Relaxed structures from a DFT study of interstitial Ni at the As core of the 90° Shockley partial in GaAs (F-43m)

They can include metastable forms and reference structures, such as a clean host or a free molecule. Learned potentials proposed many of the starting structures, and made any amorphous part.

The defect in the dipole's cell (As288Ga288Ni, charge -1, net moment 1 μB), relaxed in r2SCAN:
577
Lattice="19.6274 -19.6999 0.0151 21.968 19.6999 -0.0305 0 0 16.0337" pbc="T T T"
As 20.437 -16.828 0.026
Ga 22.727 -16.002 0.023
As 15.691 -13.522 0.021
As 22.622 -13.547 0.016
Ga 18.01 -12.705 0.023
Ga 24.903 -12.691 0.006
As 10.981 -10.26 0.031
As 24.861 -10.253 0.004
As 17.968 -10.246 0.017
Ga 13.312 -9.417 0.008
Ga 20.286 -9.434 0.013
As 20.31 -6.976 0.011
As 27.153 -7.028 -0.002
Ga 29.449 -6.257 0.013
Ga 22.626 -6.156 0.005
Ga 8.593 -6.121 0.027
Ga 15.695 -6.137 0.007
As 29.464 -3.838 0.006
As 36.205 -3.75 0.013
As 8.502 -3.664 0.028
As 15.82 -3.681 0.001
As 22.736 -3.698 0
Ga 3.813 -2.87 0.027
Ga 18.177 -2.864 0.004
As 18.519 -0.419 0.002
Ga 1.128 0.415 0.038
As 21.143 2.872 -0.002
As 35.459 2.865 0.011
As 14.362 3.007 -0.004
Ga 23.481 3.698 -0.003
Ga 37.775 3.721 0.001
Ga 16.641 3.764 0.003
As 30.621 6.058 0.034
As 16.709 6.201 0.008
As 23.586 6.156 0.001
Ga 32.945 6.947 0.013
Ga 19.004 7.001 0.001
Ga 25.922 6.958 0.007
As 12.129 9.424 -0.013
As 19.02 9.449 0.006
As 25.95 9.424 0.005
Ga 14.417 10.243 0.027
Ga 28.277 10.246 0.016
Ga 21.319 10.268 0
As 21.278 12.724 0.001
As 28.247 12.713 0.003
Ga 16.668 13.5 0.004
Ga 23.583 13.541 -0.002
As 23.475 15.996 -0.007
Ga 18.841 16.815 -0.004
Ga 31.702 -2.932 0.123
As 3.464 -0.418 0.092
Ga 7.914 0.397 0.067
Ga 30.646 3.548 0.07
As 14.38 12.69 0.065
As 31.316 -0.517 0.21
Ga 13.883 0.626 0.275
Ga 11.642 0.614 1.311
As 12.234 -3.57 1.86
Ga 32.915 0.125 1.882
Ga 24.304 0.413 1.934
As 10.973 2.937 1.903
As 16.99 -16.809 2.034
Ga 19.295 -15.986 2.033
As 19.175 -13.533 2.025
As 26.052 -13.504 1.995
Ga 14.491 -12.733 2.031
Ga 21.478 -12.719 2.02
As 14.471 -10.254 2.019
As 21.431 -10.266 2.015
As 28.31 -10.248 1.99
Ga 30.621 -9.484 2.004
Ga 9.816 -9.398 2.038
Ga 16.802 -9.426 2.024
Ga 23.73 -9.445 2.013
As 30.603 -7.055 2.006
As 16.832 -6.959 2.026
As 23.74 -6.998 2.01
As 9.825 -6.904 2.025
Ga 26.04 -6.198 2.003
Ga 12.172 -6.052 1.952
Ga 19.167 -6.149 2.017
As 26.1 -3.754 2.001
As 5.026 -3.676 2.039
As 19.288 -3.689 2.021
Ga 28.39 -2.975 2.004
Ga 35.094 -2.982 2.044
Ga 21.624 -2.859 2.004
Ga 14.675 -2.806 1.984
As 28.688 -0.553 2.009
As 35.148 -0.51 2.016
As 21.946 -0.411 1.988
Ga 17.489 0.418 2.033
Ga 39.308 0.441 2.001
As 4.246 2.871 2.012
As 17.715 2.877 2.006
As 24.646 2.86 1.988
Ga 27.037 3.634 1.994
Ga 34.188 3.593 2.037
Ga 20.021 3.703 2.005
Ga 6.499 3.755 1.97
Ga 13.214 3.828 1.973
As 27.099 6.112 2.001
As 34.13 6.087 2.01
As 13.271 6.248 2.003
As 20.128 6.16 2.004
Ga 29.451 6.91 2.036
Ga 8.71 7.02 1.95
Ga 15.571 7.006 2.01
Ga 22.439 6.985 2.004
As 15.573 9.445 2.022
As 22.472 9.445 2.005
As 29.468 9.407 2.017
Ga 17.866 10.257 2.009
Ga 24.789 10.265 2.005
As 17.824 12.705 2.01
As 24.761 12.727 2.005
Ga 20.112 13.534 2.005
Ga 27.08 13.562 2.009
As 20.002 15.988 2
Ga 22.287 16.817 1.995
As 21.987 19.276 2.001
Ga 32.862 -6.169 2.084
Ga 7.346 -2.795 2.074
As 15.202 -0.396 2.063
Ga 4.662 0.423 2.08
As 31.823 2.635 2.093
As 32.792 -3.704 2.161
As 7.042 -0.34 2.213
Ni 30.775 0.348 2.467
As 11.752 -0.36 3.638
Ga 11.186 -2.75 3.92
Ga 9.862 3.806 3.932
As 9.851 6.238 3.946
As 20.447 -16.824 4.038
Ga 22.739 -15.997 4.035
As 15.699 -13.522 4.034
As 22.624 -13.545 4.025
Ga 18.016 -12.706 4.03
Ga 24.915 -12.722 4.015
As 10.979 -10.273 4.034
As 17.973 -10.251 4.024
As 24.864 -10.277 4.013
Ga 27.159 -9.474 4
Ga 13.3 -9.391 4.015
Ga 20.289 -9.438 4.02
As 20.312 -6.983 4.018
As 27.15 -7.043 4.005
As 13.316 -6.901 3.992
Ga 29.458 -6.315 4.011
Ga 22.623 -6.158 4.013
Ga 15.671 -6.108 4.028
Ga 8.67 -6.007 4.035
As 29.442 -3.908 3.992
As 36.242 -3.754 4.047
As 22.727 -3.706 4.01
As 15.764 -3.641 4.036
As 8.697 -3.499 4.041
Ga 3.787 -2.881 4.032
Ga 25.038 -2.888 4.004
Ga 18.144 -2.845 4.022
As 3.459 -0.424 4.032
As 25.281 -0.438 3.99
As 38.277 -0.41 4.04
Ga 1.145 0.422 4.02
Ga 20.849 0.423 4.023
Ga 27.586 0.356 3.952
As 28.168 2.777 4.017
As 14.286 2.875 3.96
As 21.154 2.874 4.004
As 35.472 2.882 4.038
As 7.58 2.999 3.999
Ga 16.579 3.695 4.003
Ga 23.492 3.696 3.993
Ga 37.789 3.726 4.013
As 30.616 6.018 4.043
As 16.679 6.153 4.01
As 23.598 6.16 4
Ga 32.94 6.928 4.014
Ga 12.14 7.028 4.005
Ga 18.98 6.971 4.007
Ga 25.933 6.974 3.996
As 19.007 9.424 4.009
As 25.971 9.447 4.003
As 12.129 9.456 4.009
Ga 14.425 10.248 4.021
Ga 21.307 10.254 4.009
Ga 28.305 10.286 4.009
As 14.398 12.688 4.042
As 21.269 12.71 4.008
As 28.306 12.774 4.006
Ga 16.685 13.499 4.026
Ga 23.572 13.53 4.006
As 23.457 15.985 4.003
Ga 18.869 16.821 4.016
As 18.503 -0.401 4.079
Ga 14.049 0.4 4.05
Ga 35.988 0.474 4.069
Ga 30.63 3.486 4.098
Ga 31.622 -2.926 4.206
Ga 8.076 0.609 4.3
As 31.08 -0.525 4.614
Ga 10.314 0.603 5.336
As 28.826 -0.629 5.794
As 34.806 -0.464 5.949
As 10.946 2.927 5.912
Ga 19.293 -15.988 6.047
As 19.174 -13.534 6.038
As 26.049 -13.504 6.033
Ga 14.512 -12.698 6.034
Ga 21.479 -12.719 6.032
As 21.431 -10.265 6.026
As 28.309 -10.256 6.004
As 14.483 -10.231 6.018
Ga 30.609 -9.473 6.029
Ga 9.815 -9.402 6.034
Ga 16.813 -9.421 6.026
Ga 23.732 -9.443 6.015
As 16.843 -6.962 6.019
As 23.744 -6.996 6.017
As 30.599 -7.045 6.033
As 9.823 -6.909 6.036
Ga 19.174 -6.15 6.02
Ga 26.049 -6.204 6.011
Ga 12.168 -6.054 6.015
As 26.108 -3.762 6.011
As 5 -3.706 6.028
As 19.293 -3.695 6.015
As 12.221 -3.566 6.012
Ga 28.407 -3.022 5.981
Ga 21.626 -2.865 6.015
Ga 35.073 -2.926 6.025
Ga 7.306 -2.815 6.024
As 21.944 -0.418 6.025
Ga 24.254 0.434 6.005
Ga 39.372 0.437 6.035
As 4.241 2.875 6.028
As 17.693 2.874 6.014
As 24.624 2.876 6.004
Ga 13.236 3.721 5.973
Ga 20.013 3.692 6.005
Ga 26.995 3.683 5.982
Ga 6.504 3.755 6.029
As 27.083 6.146 6.007
As 13.259 6.171 5.991
As 20.122 6.153 6.011
As 34.161 6.154 6.023
Ga 29.437 6.932 6.018
Ga 8.713 7.006 5.968
Ga 15.551 6.984 6.011
Ga 22.437 6.975 6.004
As 15.564 9.431 6.022
As 22.467 9.434 6.01
As 29.462 9.421 6.014
Ga 17.865 10.233 6.015
Ga 24.785 10.25 6.007
As 17.835 12.678 6.018
As 24.751 12.71 6.008
Ga 20.119 13.527 6.017
Ga 27.067 13.539 6.004
As 20.017 15.982 6.019
Ga 22.301 16.82 6.018
As 22.059 19.286 6.028
As 16.989 -16.816 6.055
Ga 32.885 -6.244 6.07
As 32.842 -3.809 6.117
Ga 14.629 -2.777 6.063
As 6.758 -0.404 6.105
Ga 4.479 0.411 6.073
Ga 17.311 0.428 6.076
As 31.938 2.807 6.141
Ga 34.258 3.692 6.057
As 14.92 -0.326 6.203
Ga 32.518 0.4 6.36
As 10.204 -0.387 7.643
Ga 10.811 -2.776 7.921
As 25.454 -0.421 7.94
Ga 27.843 0.404 7.864
Ga 35.914 0.378 7.934
Ga 9.877 3.773 7.932
Ga 22.737 -15.995 8.045
As 15.684 -13.53 8.042
As 22.632 -13.538 8.036
Ga 18.005 -12.708 8.041
Ga 24.912 -12.678 8.025
As 10.978 -10.255 8.046
As 17.967 -10.248 8.035
As 24.878 -10.236 8.021
Ga 13.309 -9.416 8.025
Ga 20.286 -9.433 8.03
Ga 27.181 -9.435 8.008
As 20.313 -6.975 8.028
As 27.194 -6.991 8.015
As 13.346 -6.943 7.999
Ga 22.629 -6.153 8.022
Ga 29.499 -6.2 8.031
Ga 8.593 -6.12 8.041
Ga 15.692 -6.137 8.025
As 36.22 -3.78 8.016
As 8.501 -3.663 8.043
As 15.816 -3.681 8.019
As 22.742 -3.694 8.02
As 29.549 -3.75 8.019
Ga 18.172 -2.863 8.024
Ga 25.061 -2.864 8.005
As 18.512 -0.417 8.024
As 38.229 -0.431 8.005
Ga 20.829 0.428 8.009
As 28.179 2.844 7.974
As 35.457 2.824 8.043
As 7.636 2.877 8.008
As 21.14 2.876 8.015
As 14.362 3.006 8.011
Ga 23.477 3.705 8.007
Ga 37.766 3.712 8.031
Ga 16.641 3.767 8.017
As 30.602 6.096 8.035
As 9.844 6.207 7.966
As 16.707 6.205 8.019
As 23.584 6.161 8.015
Ga 12.141 6.986 7.993
Ga 19.004 7 8.018
Ga 25.918 6.965 8.015
Ga 32.938 6.954 8.023
As 12.132 9.416 8.001
As 19.019 9.447 8.024
As 25.948 9.428 8.017
Ga 14.424 10.226 8.032
Ga 28.276 10.245 8.02
Ga 21.32 10.263 8.018
As 21.28 12.718 8.023
As 28.247 12.713 8.014
Ga 16.679 13.479 8.015
Ga 23.586 13.535 8.019
As 23.48 15.991 8.021
Ga 18.846 16.805 8.017
As 20.45 -16.825 8.053
Ga 3.818 -2.874 8.051
As 3.485 -0.42 8.128
Ga 1.158 0.418 8.093
Ga 7.916 0.396 8.085
Ga 30.587 3.609 8.072
As 14.392 12.665 8.063
Ga 31.859 -3.007 8.195
Ga 13.883 0.625 8.291
As 32.421 -0.623 8.678
Ga 11.643 0.613 9.327
As 34.687 -0.605 9.808
As 12.233 -3.567 9.877
As 28.735 -0.476 9.921
As 10.974 2.935 9.918
As 19.174 -13.533 10.042
As 26.051 -13.507 10.013
Ga 14.47 -12.745 10.045
Ga 21.479 -12.715 10.036
As 14.462 -10.262 10.036
As 21.437 -10.26 10.031
As 28.304 -10.259 10.007
Ga 30.612 -9.508 10.016
Ga 16.796 -9.432 10.04
Ga 23.738 -9.433 10.028
As 30.597 -7.084 10.02
As 16.83 -6.964 10.043
As 23.758 -6.982 10.024
As 9.825 -6.899 10.041
Ga 19.165 -6.15 10.033
Ga 26.063 -6.174 10.015
Ga 12.172 -6.049 9.969
As 19.287 -3.689 10.037
As 26.146 -3.719 10.007
Ga 35.09 -3.022 10.034
Ga 21.623 -2.857 10.019
Ga 28.452 -2.935 10.014
Ga 14.673 -2.804 10.003
As 21.946 -0.408 10.007
Ga 24.301 0.424 9.954
Ga 39.268 0.426 10.028
As 4.251 2.868 10.032
As 17.715 2.882 10.023
As 24.633 2.87 10.004
Ga 34.149 3.564 10.031
Ga 20.022 3.706 10.025
Ga 27.012 3.659 10.009
Ga 6.501 3.753 9.988
Ga 13.215 3.825 9.989
As 27.09 6.131 10.017
As 34.101 6.069 10.02
As 13.272 6.244 10.019
As 20.127 6.162 10.024
Ga 29.436 6.942 10.045
Ga 8.707 7.011 9.966
Ga 15.573 7.002 10.026
Ga 22.44 6.984 10.024
As 15.573 9.439 10.038
As 22.472 9.443 10.025
As 29.462 9.428 10.029
Ga 17.865 10.254 10.03
Ga 24.791 10.261 10.025
As 17.82 12.702 10.034
As 24.763 12.722 10.025
Ga 20.109 13.528 10.026
Ga 27.083 13.556 10.027
As 19.998 15.981 10.024
Ga 22.282 16.814 10.018
As 21.962 19.272 10.029
As 16.993 -16.818 10.052
Ga 19.296 -15.985 10.052
Ga 9.815 -9.391 10.052
Ga 32.881 -6.299 10.116
As 5.031 -3.681 10.059
Ga 7.349 -2.797 10.094
As 15.201 -0.394 10.082
Ga 4.678 0.421 10.107
Ga 17.487 0.423 10.054
As 31.699 2.765 10.119
As 32.843 -3.876 10.215
As 7.054 -0.342 10.235
Ga 30.989 0.386 10.366
As 11.752 -0.36 11.656
Ga 11.187 -2.749 11.939
Ga 27.635 0.384 11.909
Ga 9.863 3.802 11.949
As 15.678 -13.543 12.044
As 22.623 -13.546 12.04
Ga 18 -12.719 12.042
Ga 24.913 -12.724 12.031
As 10.979 -10.262 12.049
As 17.967 -10.259 12.038
As 24.861 -10.278 12.029
Ga 27.156 -9.479 12.016
Ga 13.301 -9.386 12.031
Ga 20.285 -9.441 12.034
As 20.315 -6.984 12.031
As 27.145 -7.047 12.02
As 13.317 -6.897 12.008
Ga 29.454 -6.334 12.02
Ga 22.627 -6.154 12.024
Ga 15.672 -6.106 12.044
As 29.441 -3.923 12.002
As 22.739 -3.7 12.018
Ga 3.788 -2.884 12.049
Ga 25.053 -2.878 12.008
Ga 18.145 -2.843 12.038
As 3.457 -0.427 12.048
As 25.326 -0.425 11.99
As 38.071 -0.427 11.975
Ga 1.141 0.418 12.03
Ga 20.853 0.424 12.044
Ga 35.675 0.405 11.973
As 28.15 2.814 12.033
As 14.286 2.877 11.978
As 21.155 2.875 12.025
As 35.422 2.856 12.021
As 7.581 2.995 12.016
Ga 16.58 3.697 12.022
Ga 23.494 3.698 12.02
Ga 37.758 3.698 12.01
As 9.85 6.232 11.962
As 16.678 6.155 12.031
As 23.599 6.16 12.023
Ga 32.94 6.945 12.029
Ga 12.139 7.02 12.021
Ga 18.98 6.973 12.028
Ga 25.935 6.972 12.026
As 12.127 9.444 12.024
As 19.005 9.427 12.031
As 25.973 9.445 12.026
Ga 21.307 10.252 12.029
Ga 28.304 10.286 12.034
As 21.267 12.708 12.029
As 28.308 12.773 12.027
Ga 16.67 13.501 12.046
Ga 23.572 13.527 12.025
As 23.457 15.982 12.021
Ga 18.835 16.821 12.021
As 20.451 -16.826 12.052
Ga 22.741 -15.997 12.051
Ga 8.672 -6.008 12.055
As 36.209 -3.747 12.072
As 15.765 -3.639 12.053
As 8.7 -3.5 12.06
As 18.505 -0.399 12.096
Ga 14.048 0.402 12.069
Ga 30.566 3.62 12.108
As 30.595 6.102 12.074
Ga 14.431 10.212 12.055
As 14.403 12.641 12.094
Ga 31.653 -3.033 12.198
Ga 8.082 0.608 12.321
As 31.125 -0.63 12.631
Ga 10.317 0.603 13.358
As 28.84 -0.639 13.761
As 10.948 2.927 13.931
As 16.972 -16.82 14.047
As 19.165 -13.54 14.049
As 26.046 -13.508 14.048
Ga 14.513 -12.696 14.047
Ga 21.472 -12.724 14.046
As 21.426 -10.269 14.041
As 28.303 -10.264 14.019
As 14.484 -10.23 14.032
Ga 30.605 -9.483 14.041
Ga 16.814 -9.421 14.04
Ga 23.727 -9.447 14.03
As 30.584 -7.059 14.049
As 16.845 -6.962 14.033
As 23.738 -6.998 14.03
Ga 26.042 -6.206 14.024
Ga 12.169 -6.053 14.033
Ga 19.177 -6.15 14.034
As 26.098 -3.761 14.018
As 5.002 -3.707 14.045
As 19.299 -3.695 14.027
As 12.222 -3.565 14.03
Ga 28.403 -3.046 13.995
Ga 21.633 -2.865 14.025
Ga 7.307 -2.816 14.042
As 34.726 -0.463 14.033
As 21.967 -0.418 14.034
Ga 24.288 0.426 14.02
Ga 39.276 0.426 13.968
As 4.241 2.872 14.043
As 17.694 2.874 14.032
As 24.63 2.871 14.03
Ga 13.236 3.723 13.993
Ga 20.014 3.692 14.025
Ga 27.002 3.666 14.035
Ga 34.243 3.704 14.048
Ga 6.504 3.753 14.044
As 27.087 6.135 14.037
As 13.259 6.172 14.011
As 20.122 6.153 14.029
As 34.161 6.164 14.034
Ga 8.71 7 13.982
Ga 15.553 6.979 14.038
Ga 22.438 6.974 14.027
As 22.468 9.433 14.03
As 29.461 9.43 14.047
Ga 17.86 10.242 14.036
Ga 24.787 10.248 14.03
As 17.825 12.691 14.041
As 24.751 12.709 14.027
Ga 20.109 13.535 14.031
Ga 27.068 13.538 14.024
As 20 15.993 14.025
Ga 22.287 16.824 14.023
As 21.996 19.285 14.001
Ga 19.283 -15.995 14.051
Ga 9.817 -9.401 14.057
As 9.825 -6.908 14.056
Ga 32.868 -6.256 14.101
Ga 35.031 -2.925 14.061
Ga 14.63 -2.776 14.08
As 6.758 -0.405 14.121
Ga 4.48 0.409 14.084
Ga 17.312 0.428 14.093
As 31.92 2.851 14.093
Ga 29.433 6.945 14.073
As 15.566 9.424 14.06
As 32.808 -3.823 14.167
As 14.92 -0.326 14.22
Ga 32.458 0.457 14.346
As 10.203 -0.388 15.663
Ga 10.811 -2.776 15.939
Ga 27.895 0.354 15.943
Ga 35.955 0.442 15.934
Ga 9.877 3.776 15.95
Ga 27.162 -9.461 16.023
As 13.348 -6.943 16.016
Ga 25.054 -2.872 16.023
As 25.474 -0.437 15.96
As 38.25 -0.417 16.003
Ga 20.84 0.423 16.019
As 28.221 2.805 16.007
As 7.636 2.879 16.025
As 9.844 6.21 15.983
Ga 12.14 6.992 16.012
